Relaxed surfaces of HgZn13S16Ga2Cl8Al2 (P-4)

Miller indices refer to the conventional cell with roughly a = 5.4 Å, c = 31.6 Å. A slab's termination, or an adsorbate's site, needn't be the most stable one. Unless it was free, the lattice is the bulk crystal's, which may come from another functional.

A (001) slab (2 Al, 8 Cl, 2 Ga, 1 Hg, 16 S and 13 Zn atoms), relaxed in r2SCAN+rVV10:
42
Lattice="5.3732 0 0 0 5.3732 0 0 0 42.7894" pbc="T T F"
Cl 1.409 1.314 7.04
Cl 3.964 4.059 7.04
Al 2.687 0 8.02
Cl 3.921 1.258 9.419
Cl 1.452 4.115 9.419
Zn 0 0 10.691
S 1.361 1.433 11.894
S 4.012 3.94 11.894
Zn 2.687 0 13.105
Ga 0 2.687 13.153
S 4.031 1.363 14.553
S 1.342 4.01 14.553
Zn 0 0 15.865
Zn 2.687 2.687 15.913
S 1.335 1.323 17.23
S 4.038 4.051 17.23
Zn 2.687 0 18.582
Zn 0 2.687 18.564
S 3.947 1.433 19.902
S 1.427 3.94 19.902
Hg 0 0 21.395
Zn 2.687 2.687 21.395
S 1.433 1.427 22.887
S 3.94 3.947 22.887
Zn 2.687 0 24.226
Zn 0 2.687 24.207
S 4.051 1.335 25.559
S 1.323 4.038 25.559
Zn 0 0 26.925
Zn 2.687 2.687 26.877
S 1.363 1.342 28.236
S 4.01 4.031 28.236
Ga 2.687 0 29.636
Zn 0 2.687 29.684
S 3.94 1.361 30.896
S 1.433 4.012 30.896
Zn 0 0 32.099
Cl 1.258 1.452 33.371
Cl 4.115 3.921 33.371
Al 0 2.687 34.769
Cl 4.059 1.409 35.75
Cl 1.314 3.964 35.75

A (001) slab (4 Al, 16 Cl, 4 Ga, 2 Hg, 32 S and 26 Zn atoms), relaxed in r2SCAN+rVV10 with the first 44 atoms held:
84
Lattice="5.3732 0 0 0 5.3732 0 0 0 74.0546" pbc="T T F"
Hg 0 0 21.395
Zn 2.687 2.687 21.395
S 1.433 1.426 22.888
S 3.941 3.947 22.888
Zn 2.687 0 24.227
Zn 0 2.687 24.208
S 4.05 1.335 25.56
S 1.323 4.038 25.56
Zn 0 0 26.926
Zn 2.687 2.687 26.878
S 1.362 1.342 28.236
S 4.011 4.031 28.236
Ga 2.687 0 29.636
Zn 0 2.687 29.684
S 3.939 1.362 30.895
S 1.434 4.011 30.895
Zn 0 0 32.094
Cl 1.261 1.453 33.361
Cl 4.112 3.92 33.361
Al 0 2.687 34.756
Cl 4.053 1.398 35.719
Cl 1.32 3.976 35.719
Cl 1.398 1.32 38.335
Cl 3.976 4.053 38.335
Al 2.687 0 39.298
Cl 3.92 1.261 40.694
Cl 1.453 4.112 40.694
Zn 0 0 41.96
S 1.362 1.434 43.159
S 4.011 3.939 43.159
Zn 2.687 0 44.37
Ga 0 2.687 44.418
S 4.031 1.362 45.818
S 1.342 4.011 45.818
Zn 0 0 47.129
Zn 2.687 2.687 47.177
S 1.335 1.323 48.495
S 4.038 4.05 48.495
Zn 2.687 0 49.846
Zn 0 2.687 49.828
S 3.947 1.433 51.167
S 1.426 3.941 51.167
Hg 0 0 52.66
Zn 2.687 2.687 52.66
Cl 1.409 1.314 7.04
Cl 3.964 4.059 7.04
Al 2.687 0 8.02
Cl 3.921 1.258 9.419
Cl 1.452 4.115 9.419
Zn 0 0 10.691
S 1.361 1.433 11.894
S 4.012 3.94 11.894
Zn 2.687 0 13.105
Ga 0 2.687 13.153
S 4.031 1.363 14.553
S 1.342 4.01 14.553
Zn 0 0 15.865
Zn 2.687 2.687 15.913
S 1.335 1.323 17.23
S 4.038 4.051 17.23
Zn 2.687 0 18.582
Zn 0 2.687 18.564
S 3.947 1.433 19.902
S 1.427 3.94 19.902
S 1.433 1.427 54.153
S 3.94 3.947 54.153
Zn 2.687 0 55.491
Zn 0 2.687 55.472
S 4.051 1.335 56.824
S 1.323 4.038 56.824
Zn 2.687 2.687 58.142
Zn 0 0 58.19
S 1.363 1.342 59.501
S 4.01 4.031 59.501
Ga 2.687 0 60.901
Zn 0 2.687 60.949
S 3.94 1.361 62.161
S 1.433 4.012 62.161
Zn 0 0 63.364
Cl 1.258 1.452 64.636
Cl 4.115 3.921 64.636
Al 0 2.687 66.034
Cl 4.059 1.409 67.015
Cl 1.314 3.964 67.015
